Relaxed structures from a DFT study of N on Mo's site in free-standing monolayer MoSi2N4

They can include metastable forms and reference structures, such as a clean host or a free molecule. Learned potentials proposed many of the starting structures, and made any amorphous part.

A slab (Mo35N145Si72, charge -2, net moment 1 μB), relaxed in r2SCAN+rVV10:
252
Lattice="17.3378 0 0 -8.6689 15.015 0 0 0 23" pbc="T T F"
N 1.467 0.847 7.949
N 4.339 0.834 8.034
N 7.224 0.834 8.032
N 10.113 0.832 8.028
N 13.005 0.829 8.028
N 15.894 0.823 8.016
N 2.892 3.341 8.034
N 5.78 3.338 8.032
N 8.67 3.336 8.029
N 11.559 3.334 8.027
N 14.449 3.331 8.029
N -1.446 5.83 8.031
N 1.441 5.829 8.038
N 4.334 5.84 8.032
N 7.224 5.84 8.029
N 10.113 5.839 8.027
N 13.002 5.836 8.026
N -2.894 8.339 8.025
N -0.007 8.335 8.027
N 2.882 8.335 8.027
N 5.777 8.342 8.028
N 8.667 8.344 8.027
N 11.556 8.342 8.026
N -4.343 10.848 8.031
N -1.454 10.842 8.027
N 1.433 10.837 8.023
N 4.32 10.835 8.019
N 7.22 10.848 8.028
N 10.109 10.848 8.029
N -2.901 13.349 8.038
N -0.01 13.344 8.027
N 2.874 13.339 8.019
N 5.752 13.331 7.976
N 8.659 13.353 8.016
N -0.001 3.321 8.059
N -5.793 13.354 8.059
Si 0.011 1.639 8.475
Si 2.896 1.672 8.547
Si 5.781 1.669 8.543
Si 8.672 1.667 8.538
Si 11.565 1.662 8.538
Si 4.335 4.172 8.543
Si 7.226 4.172 8.539
Si 10.117 4.17 8.536
Si 13.007 4.165 8.537
Si -2.891 6.669 8.536
Si -0.004 6.667 8.541
Si 2.886 6.669 8.54
Si 5.779 6.677 8.538
Si 8.669 6.677 8.536
Si 11.559 6.674 8.535
Si -4.339 9.177 8.536
Si -1.45 9.173 8.536
Si 1.438 9.171 8.535
Si 4.328 9.174 8.535
Si 7.221 9.185 8.538
Si 10.11 9.182 8.537
Si -2.898 11.678 8.541
Si -0.008 11.675 8.535
Si 2.881 11.673 8.53
Si 5.766 11.681 8.532
Si -7.244 14.205 8.475
Si -1.451 14.18 8.54
Si 1.44 14.176 8.535
Si 4.33 14.168 8.532
Si 14.455 1.657 8.551
Si -1.451 4.16 8.555
Si 1.447 4.162 8.561
Si -5.791 11.679 8.554
Si 8.662 11.69 8.551
Si -4.341 14.187 8.561
Si 7.19 14.161 8.573
N 0.119 1.503 10.238
N 7.133 14.128 10.249
N -7.308 14.367 10.238
N 2.905 1.677 10.271
N 5.782 1.671 10.271
N 8.671 1.669 10.267
N 11.563 1.665 10.265
N 14.476 1.656 10.268
N -1.429 4.156 10.276
N 1.447 4.164 10.286
N 4.338 4.173 10.272
N 7.228 4.173 10.268
N 10.118 4.172 10.265
N 13.013 4.168 10.264
N -2.886 6.673 10.264
N 0 6.673 10.268
N 2.889 6.672 10.269
N 5.781 6.675 10.267
N 8.672 6.677 10.265
N 11.561 6.675 10.264
N -4.334 9.179 10.264
N -1.447 9.175 10.265
N 1.439 9.172 10.264
N 4.327 9.171 10.264
N 7.223 9.182 10.265
N 10.116 9.185 10.264
N -5.784 11.699 10.276
N -2.89 11.678 10.268
N -0.007 11.675 10.264
N 2.874 11.669 10.26
N 5.758 11.668 10.258
N 8.671 11.709 10.268
N -4.34 14.186 10.285
N -1.446 14.181 10.269
N 1.437 14.177 10.264
N 4.315 14.168 10.258
N 0.606 0.35 10.913
Mo 5.783 0.003 11.516
Mo 8.67 -0.001 11.511
Mo -1.412 2.478 11.533
Mo 4.337 2.504 11.516
Mo 7.228 2.505 11.513
Mo 10.121 2.502 11.509
Mo 13.021 2.492 11.506
Mo -2.881 5.001 11.51
Mo 0.003 5.008 11.519
Mo 2.894 5.007 11.516
Mo 5.783 5.008 11.513
Mo 8.674 5.008 11.51
Mo 11.566 5.004 11.508
Mo -4.332 7.509 11.508
Mo -1.445 7.507 11.512
Mo 1.443 7.508 11.513
Mo 4.334 7.509 11.511
Mo 7.227 7.515 11.509
Mo 10.116 7.515 11.508
Mo -5.779 10.02 11.51
Mo -2.89 10.01 11.512
Mo -0.004 10.008 11.511
Mo 2.882 10.007 11.51
Mo 5.774 10.012 11.507
Mo 8.669 10.031 11.506
Mo -4.331 12.514 11.519
Mo -1.446 12.511 11.513
Mo 1.438 12.508 11.51
Mo 4.318 12.503 11.506
Mo 7.206 12.544 11.509
Mo -7.229 12.554 11.533
Mo 2.888 15.01 11.507
Mo 5.797 14.984 11.509
Mo 1.433 2.499 11.555
Mo -5.789 15.007 11.554
N 7.155 14.141 12.732
N 2.884 1.665 12.777
N 5.784 1.673 12.76
N 8.674 1.669 12.755
N 11.566 1.666 12.75
N 14.468 1.652 12.75
N 0.015 1.819 12.79
N -1.443 4.177 12.762
N 1.453 4.188 12.767
N 4.34 4.173 12.76
N 7.23 4.174 12.756
N 10.12 4.172 12.753
N 13.011 4.167 12.751
N -2.889 6.673 12.754
N 0 6.678 12.76
N 2.891 6.677 12.758
N 5.783 6.678 12.755
N 8.673 6.678 12.753
N 11.561 6.675 12.752
N -4.335 9.177 12.754
N -1.446 9.175 12.757
N 1.44 9.175 12.758
N 4.33 9.175 12.755
N 7.226 9.183 12.75
N 10.114 9.185 12.751
N -5.773 11.677 12.762
N -2.886 11.676 12.76
N -0.004 11.675 12.758
N 2.877 11.671 12.757
N 5.761 11.67 12.752
N 8.664 11.704 12.75
N -7.086 14.119 12.79
N -4.316 14.179 12.767
N -1.441 14.181 12.758
N 1.442 14.178 12.755
N 4.317 14.169 12.752
Si 7.229 14.184 14.418
Si 0.007 1.675 14.462
Si 2.881 1.664 14.51
Si 5.78 1.668 14.491
Si 8.675 1.668 14.485
Si 11.571 1.664 14.479
Si 14.467 1.657 14.475
Si -1.432 4.165 14.497
Si 1.437 4.17 14.506
Si 4.334 4.172 14.491
Si 7.228 4.173 14.487
Si 10.121 4.171 14.483
Si 13.014 4.165 14.481
Si -2.887 6.672 14.485
Si 0 6.674 14.492
Si 2.891 6.676 14.488
Si 5.782 6.679 14.485
Si 8.672 6.68 14.483
Si 11.562 6.675 14.482
Si -4.335 9.179 14.485
Si -1.445 9.176 14.488
Si 1.445 9.177 14.489
Si 4.336 9.182 14.485
Si 7.226 9.189 14.479
Si 10.114 9.188 14.481
Si -5.778 11.692 14.497
Si -2.889 11.678 14.492
Si 0.001 11.678 14.489
Si 2.891 11.679 14.488
Si 5.779 11.692 14.481
Si 8.669 11.701 14.475
Si -7.215 14.184 14.462
Si -4.339 14.175 14.506
Si -1.442 14.18 14.488
Si 1.451 14.179 14.485
Si 4.346 14.174 14.481
N 1.45 0.837 15.012
N 4.342 0.836 15.002
N 7.23 0.836 14.993
N 10.119 0.834 14.989
N 13.009 0.833 14.986
N 15.902 0.832 14.982
N 2.894 3.342 15.002
N 5.784 3.34 14.995
N 8.674 3.338 14.991
N 11.563 3.336 14.988
N 14.452 3.334 14.99
N -1.445 5.845 14.997
N 1.448 5.848 14.999
N 4.338 5.844 14.993
N 7.228 5.843 14.991
N 10.116 5.841 14.989
N 13.004 5.838 14.989
N -2.89 8.341 14.992
N 0 8.344 14.997
N 2.891 8.344 14.994
N 5.782 8.346 14.989
N 8.67 8.346 14.988
N 11.558 8.344 14.988
N -4.33 10.842 14.997
N -1.443 10.843 14.997
N 1.443 10.844 14.997
N 4.332 10.844 14.995
N 7.225 10.85 14.986
N 10.113 10.85 14.99
N -2.88 13.346 14.999
N 0.003 13.347 14.994
N 2.888 13.345 14.995
N 5.776 13.345 15.012
N 8.671 13.356 14.982
N 0.004 3.357 15.051
N -5.76 13.341 15.051

A slab (Mo35N145Si72, charge -2, net moment 1 μB), relaxed in r2SCAN+rVV10:
252
Lattice="17.3378 0 0 -8.6689 15.015 0 0 0 23" pbc="T T F"
N 4.335 0.83 8.018
N 7.226 0.833 8.017
N 10.116 0.832 8.019
N 13.006 0.827 8.024
N 2.889 3.332 8.021
N 5.779 3.335 8.019
N 8.67 3.335 8.018
N 11.559 3.333 8.018
N 14.448 3.328 8.024
N -1.443 5.832 8.008
N 1.438 5.83 8.008
N 4.332 5.837 8.016
N 7.224 5.838 8.019
N 10.114 5.838 8.019
N 13.004 5.837 8.018
N -2.889 8.34 8.012
N -0.003 8.34 8.011
N 2.883 8.336 8.011
N 5.777 8.339 8.018
N 8.668 8.341 8.02
N 11.559 8.341 8.018
N -4.33 10.84 8.013
N -1.444 10.842 8.012
N 1.439 10.84 8.011
N 4.322 10.832 8.009
N 7.221 10.841 8.022
N 10.114 10.843 8.022
N -5.768 13.337 7.984
N -2.884 13.344 8.013
N 0.001 13.345 8.016
N 2.883 13.342 8.018
N 5.754 13.324 7.962
N 8.668 13.341 8.023
N 1.438 0.824 8.066
N 15.892 0.813 8.055
N -0.003 3.287 8.108
Si 2.888 1.658 8.541
Si 5.776 1.662 8.528
Si 8.67 1.665 8.526
Si 11.564 1.662 8.526
Si 14.452 1.653 8.546
Si -1.449 4.163 8.529
Si 1.447 4.16 8.535
Si 4.333 4.167 8.529
Si 7.223 4.169 8.526
Si 10.115 4.169 8.525
Si 13.004 4.166 8.526
Si -2.889 6.673 8.52
Si -0.001 6.671 8.519
Si 2.885 6.669 8.519
Si 5.778 6.673 8.526
Si 8.668 6.676 8.527
Si 11.558 6.675 8.526
Si -4.335 9.179 8.524
Si -1.446 9.177 8.521
Si 1.442 9.174 8.52
Si 4.33 9.172 8.523
Si 7.223 9.18 8.529
Si 10.113 9.183 8.529
Si -5.777 11.685 8.526
Si -2.891 11.678 8.522
Si -0.002 11.677 8.522
Si 2.886 11.673 8.52
Si 5.77 11.675 8.52
Si 8.668 11.686 8.542
Si -4.342 14.171 8.527
Si -1.446 14.178 8.525
Si 1.446 14.177 8.527
Si 4.341 14.165 8.524
Si -0.008 1.601 8.605
Si 7.208 14.141 8.557
Si -7.218 14.156 8.591
N -0.001 6.694 10.25
N 2.89 6.687 10.25
N 7.09 14.079 10.229
N 2.914 1.672 10.261
N 5.792 1.667 10.255
N 8.675 1.668 10.255
N 11.565 1.67 10.256
N 14.464 1.661 10.267
N -1.464 4.238 10.252
N 1.462 4.216 10.255
N 4.34 4.182 10.257
N 7.228 4.172 10.255
N 10.115 4.172 10.255
N 12.998 4.174 10.256
N -2.896 6.694 10.251
N 5.781 6.676 10.256
N 8.67 6.676 10.256
N 11.557 6.678 10.255
N -4.334 9.181 10.254
N -1.445 9.182 10.252
N 1.441 9.18 10.251
N 4.327 9.172 10.253
N 7.223 9.177 10.257
N 10.114 9.18 10.257
N -5.767 11.678 10.255
N -2.881 11.676 10.252
N 0 11.678 10.252
N 2.877 11.671 10.251
N 5.75 11.656 10.251
N 8.669 11.698 10.263
N -7.159 14.151 10.266
N -4.319 14.177 10.254
N -1.438 14.179 10.254
N 1.446 14.18 10.256
N 4.326 14.171 10.26
N 0.011 1.686 10.39
Mo 8.673 -0.001 11.5
Mo 11.562 0 11.5
N -0.45 0.834 11.5
Mo 4.352 2.504 11.5
Mo 7.232 2.503 11.5
Mo 10.119 2.502 11.5
Mo 13.01 2.499 11.5
Mo -1.456 2.625 11.5
Mo 1.519 2.572 11.5
Mo -2.909 5.042 11.5
Mo -0.001 5.045 11.5
Mo 2.897 5.034 11.5
Mo 5.785 5.009 11.5
Mo 8.671 5.007 11.5
Mo 11.556 5.009 11.5
Mo -4.339 7.521 11.5
Mo -1.447 7.523 11.5
Mo 1.445 7.52 11.5
Mo 4.334 7.512 11.5
Mo 7.226 7.512 11.5
Mo 10.113 7.514 11.5
Mo -5.779 10.018 11.5
Mo -2.888 10.014 11.5
Mo -0.001 10.014 11.5
Mo 2.883 10.009 11.5
Mo 5.771 10.004 11.5
Mo 8.67 10.025 11.5
Mo -4.324 12.511 11.5
Mo -1.441 12.512 11.5
Mo 1.442 12.51 11.5
Mo 4.317 12.5 11.5
Mo 7.198 12.517 11.5
Mo -7.21 12.559 11.5
Mo -5.789 15.013 11.5
Mo -2.883 15.011 11.5
Mo 5.823 14.96 11.5
N 0.011 1.686 12.611
N 2.914 1.672 12.74
N 5.792 1.667 12.745
N 8.675 1.668 12.745
N 11.565 1.67 12.744
N 14.464 1.661 12.733
N -1.464 4.238 12.748
N 1.462 4.216 12.746
N 4.34 4.182 12.744
N 7.228 4.172 12.745
N 10.115 4.172 12.745
N 12.998 4.174 12.744
N -2.896 6.694 12.75
N 5.781 6.676 12.745
N 8.67 6.675 12.745
N 11.557 6.678 12.745
N -4.334 9.181 12.747
N -1.444 9.182 12.749
N 1.441 9.18 12.749
N 4.327 9.172 12.748
N 7.223 9.177 12.743
N 10.114 9.18 12.744
N -5.767 11.678 12.746
N -2.881 11.676 12.748
N 0 11.678 12.748
N 2.877 11.671 12.749
N 5.75 11.656 12.749
N 8.669 11.698 12.737
N -7.159 14.151 12.735
N -4.319 14.177 12.746
N -1.438 14.179 12.746
N 1.446 14.18 12.744
N 4.326 14.171 12.74
N -0.001 6.694 12.751
N 2.89 6.687 12.751
N 7.09 14.079 12.771
Si -0.008 1.601 14.395
Si 7.208 14.141 14.443
Si -7.218 14.156 14.41
Si 2.888 1.658 14.46
Si 5.776 1.662 14.473
Si 8.67 1.665 14.474
Si 11.564 1.662 14.473
Si 14.452 1.653 14.454
Si -1.449 4.163 14.472
Si 1.447 4.16 14.465
Si 4.333 4.167 14.471
Si 7.223 4.169 14.474
Si 10.115 4.169 14.474
Si 13.004 4.166 14.474
Si -2.889 6.673 14.481
Si -0.001 6.671 14.482
Si 2.885 6.669 14.481
Si 5.778 6.673 14.474
Si 8.668 6.676 14.474
Si 11.558 6.675 14.474
Si -4.335 9.179 14.476
Si -1.446 9.177 14.48
Si 1.442 9.174 14.48
Si 4.33 9.172 14.477
Si 7.223 9.18 14.471
Si 10.113 9.183 14.471
Si -5.777 11.685 14.475
Si -2.891 11.678 14.478
Si -0.002 11.677 14.478
Si 2.886 11.673 14.48
Si 5.77 11.675 14.481
Si 8.668 11.686 14.458
Si -4.342 14.171 14.474
Si -1.446 14.178 14.475
Si 1.446 14.177 14.473
Si 4.341 14.165 14.475
N 1.438 0.825 14.934
N 15.892 0.813 14.945
N -0.003 3.287 14.893
N 4.335 0.83 14.983
N 7.226 0.833 14.983
N 10.116 0.832 14.981
N 13.006 0.827 14.976
N 2.889 3.332 14.98
N 5.779 3.335 14.981
N 8.67 3.335 14.982
N 11.559 3.333 14.982
N 14.448 3.328 14.976
N -1.443 5.832 14.992
N 1.438 5.83 14.993
N 4.333 5.837 14.985
N 7.224 5.838 14.982
N 10.114 5.838 14.982
N 13.004 5.836 14.983
N -2.889 8.34 14.988
N -0.002 8.34 14.99
N 2.883 8.336 14.989
N 5.777 8.339 14.983
N 8.668 8.341 14.981
N 11.559 8.341 14.982
N -4.33 10.84 14.988
N -1.443 10.842 14.988
N 1.439 10.84 14.989
N 4.322 10.832 14.991
N 7.221 10.841 14.979
N 10.114 10.843 14.979
N -5.768 13.337 15.017
N -2.884 13.344 14.987
N 0.001 13.345 14.984
N 2.883 13.342 14.982
N 5.754 13.324 15.038
N 8.668 13.341 14.978

A slab (Mo35N145Si72, charge -2, net moment 1 μB), relaxed in HSE06:
252
Lattice="17.2989 0 0 -8.6494 14.9813 0 0 0 23" pbc="T T F"
N 1.465 0.846 7.958
N 4.33 0.832 8.045
N 7.208 0.832 8.042
N 10.09 0.83 8.038
N 12.976 0.827 8.038
N 15.859 0.819 8.029
N 2.886 3.334 8.045
N 5.768 3.33 8.043
N 8.651 3.329 8.039
N 11.534 3.326 8.037
N 14.418 3.322 8.04
N -1.443 5.816 8.041
N 1.438 5.815 8.049
N 4.325 5.827 8.042
N 7.208 5.827 8.039
N 10.091 5.826 8.037
N 12.973 5.823 8.036
N -2.888 8.32 8.036
N -0.007 8.316 8.037
N 2.875 8.315 8.037
N 5.764 8.324 8.038
N 8.647 8.325 8.037
N 11.529 8.324 8.036
N -4.333 10.824 8.041
N -1.451 10.817 8.037
N 1.429 10.812 8.032
N 4.31 10.809 8.028
N 7.204 10.824 8.039
N 10.086 10.825 8.04
N -2.895 13.319 8.049
N -0.01 13.314 8.037
N 2.867 13.309 8.028
N 5.737 13.3 7.984
N 8.639 13.325 8.029
N 0 3.312 8.074
N -5.781 13.325 8.074
Si 0.013 1.635 8.489
Si 8.653 1.663 8.55
Si 11.539 1.658 8.549
Si 10.095 4.16 8.547
Si 12.978 4.155 8.549
Si -2.884 6.654 8.547
Si 5.767 6.662 8.55
Si 8.65 6.662 8.547
Si 11.533 6.659 8.546
Si 1.435 9.15 8.546
Si -4.329 9.157 8.547
Si -1.447 9.152 8.547
Si 4.318 9.153 8.546
Si 7.205 9.164 8.549
Si 10.087 9.162 8.549
Si -0.008 11.649 8.546
Si 2.874 11.647 8.541
Si 5.752 11.654 8.543
Si 1.436 14.144 8.546
Si 4.319 14.136 8.543
Si -7.227 14.175 8.489
Si 2.891 1.669 8.559
Si 5.769 1.665 8.555
Si 14.423 1.653 8.564
Si -1.447 4.151 8.567
Si 1.445 4.153 8.575
Si 4.327 4.163 8.555
Si 7.21 4.163 8.55
Si -0.004 6.651 8.553
Si 2.879 6.654 8.552
Si -5.778 11.652 8.567
Si -2.891 11.652 8.553
Si 8.643 11.664 8.565
Si -1.447 14.148 8.552
Si 7.171 14.128 8.585
Si -4.33 14.156 8.575
N 0.128 1.489 10.252
N 14.444 1.65 10.28
N 2.902 1.675 10.282
N 5.771 1.667 10.283
N 8.652 1.666 10.278
N 11.537 1.662 10.276
N -1.426 4.149 10.288
N 1.446 4.155 10.298
N 4.33 4.164 10.283
N 7.212 4.164 10.279
N 10.096 4.163 10.276
N 12.983 4.159 10.275
N -2.88 6.658 10.275
N 0 6.658 10.28
N 2.883 6.657 10.28
N 5.769 6.66 10.278
N 8.653 6.662 10.276
N 11.536 6.66 10.275
N 4.317 9.149 10.274
N -4.324 9.158 10.275
N -1.444 9.154 10.276
N 1.435 9.151 10.275
N 7.207 9.16 10.276
N 10.093 9.165 10.276
N -0.007 11.649 10.275
N 2.866 11.642 10.27
N 5.742 11.638 10.269
N -5.769 11.672 10.288
N -2.883 11.652 10.28
N 8.65 11.684 10.281
N -1.443 14.149 10.28
N 1.433 14.145 10.274
N 4.3 14.135 10.269
N 7.106 14.09 10.26
N -4.328 14.156 10.298
N -7.296 14.348 10.252
N 0.621 0.358 10.912
Mo 5.771 0.004 11.515
Mo 8.65 0 11.509
Mo -1.407 2.476 11.531
Mo 4.331 2.5 11.514
Mo 7.213 2.5 11.512
Mo 10.098 2.497 11.507
Mo 12.991 2.487 11.504
Mo -2.875 4.99 11.508
Mo 0.005 4.997 11.518
Mo 2.889 4.996 11.515
Mo 5.771 4.997 11.512
Mo 8.655 4.997 11.508
Mo 11.54 4.993 11.506
Mo -4.322 7.492 11.506
Mo -1.442 7.49 11.51
Mo 1.44 7.491 11.511
Mo 4.325 7.491 11.509
Mo 7.211 7.497 11.507
Mo 10.094 7.498 11.506
Mo -5.766 9.996 11.508
Mo -2.883 9.988 11.51
Mo -0.004 9.985 11.509
Mo 2.875 9.983 11.507
Mo 5.76 9.986 11.504
Mo 8.649 10.008 11.504
Mo -7.208 12.525 11.531
Mo -4.319 12.487 11.518
Mo -1.442 12.483 11.511
Mo 1.434 12.48 11.507
Mo 4.305 12.473 11.504
Mo 7.181 12.512 11.507
Mo 5.776 14.946 11.507
Mo 2.879 14.976 11.504
Mo 1.437 2.495 11.553
Mo -5.771 14.978 11.553
N 14.436 1.644 12.733
N 5.773 1.67 12.746
N 8.655 1.666 12.74
N 11.539 1.663 12.734
N -1.439 4.169 12.747
N 4.333 4.165 12.746
N 7.215 4.165 12.741
N 10.098 4.163 12.737
N 12.982 4.157 12.735
N -2.882 6.658 12.739
N 0 6.663 12.745
N 2.885 6.662 12.743
N 5.77 6.663 12.74
N 8.654 6.663 12.738
N 11.536 6.66 12.737
N -4.325 9.156 12.739
N -1.443 9.154 12.742
N 1.437 9.154 12.742
N 4.32 9.153 12.739
N 7.209 9.162 12.735
N 10.091 9.164 12.735
N -2.879 11.65 12.745
N -0.004 11.649 12.742
N 2.869 11.644 12.741
N 5.744 11.64 12.737
N -5.759 11.65 12.747
N 8.641 11.68 12.734
N -1.437 14.149 12.743
N 1.437 14.146 12.739
N 4.303 14.136 12.737
N 7.126 14.101 12.715
N 2.883 1.664 12.763
N 0.02 1.825 12.778
N 1.451 4.179 12.753
N -7.06 14.085 12.778
N -4.305 14.149 12.753
Si 0.009 1.673 14.447
Si -7.196 14.152 14.447
Si 7.211 14.151 14.402
Si 2.876 1.66 14.496
Si 5.768 1.665 14.476
Si 8.657 1.664 14.47
Si 11.545 1.66 14.463
Si 14.436 1.653 14.457
Si -1.428 4.155 14.482
Si 1.434 4.16 14.492
Si 4.325 4.163 14.476
Si 7.212 4.164 14.471
Si 10.099 4.161 14.468
Si 12.985 4.155 14.465
Si -2.881 6.656 14.469
Si 0 6.658 14.477
Si 2.884 6.661 14.473
Si 5.77 6.665 14.47
Si 8.653 6.665 14.468
Si 11.536 6.66 14.467
Si -4.325 9.159 14.469
Si -1.442 9.155 14.473
Si 1.442 9.156 14.473
Si 4.326 9.161 14.469
Si 7.21 9.169 14.464
Si 10.091 9.168 14.465
Si -5.765 11.668 14.482
Si -2.883 11.652 14.477
Si 0.001 11.652 14.473
Si 2.884 11.653 14.472
Si 5.766 11.665 14.465
Si 8.649 11.676 14.458
Si -4.33 14.143 14.492
Si -1.438 14.149 14.473
Si 1.448 14.147 14.469
Si 4.336 14.142 14.465
N 1.448 0.836 14.999
N 4.333 0.834 14.989
N 7.214 0.834 14.98
N 10.097 0.832 14.975
N 12.98 0.83 14.971
N 15.868 0.829 14.965
N 2.889 3.335 14.99
N 5.772 3.333 14.982
N 8.655 3.331 14.977
N 11.538 3.328 14.973
N 14.42 3.325 14.975
N 0.005 3.35 15.041
N -1.442 5.831 14.983
N 1.445 5.835 14.985
N 4.329 5.831 14.98
N 7.212 5.83 14.977
N 10.094 5.828 14.975
N 12.975 5.824 14.974
N -2.884 8.322 14.978
N 0 8.325 14.983
N 2.884 8.326 14.98
N 5.769 8.328 14.975
N 8.651 8.328 14.973
N 11.532 8.325 14.974
N -4.321 10.817 14.983
N -1.44 10.818 14.983
N 1.44 10.819 14.982
N 4.322 10.819 14.981
N 7.209 10.826 14.971
N 10.09 10.826 14.975
N -5.746 13.311 15.042
N -2.873 13.316 14.985
N 0.003 13.316 14.98
N 2.881 13.315 14.981
N 5.762 13.314 14.998
N 8.652 13.327 14.965
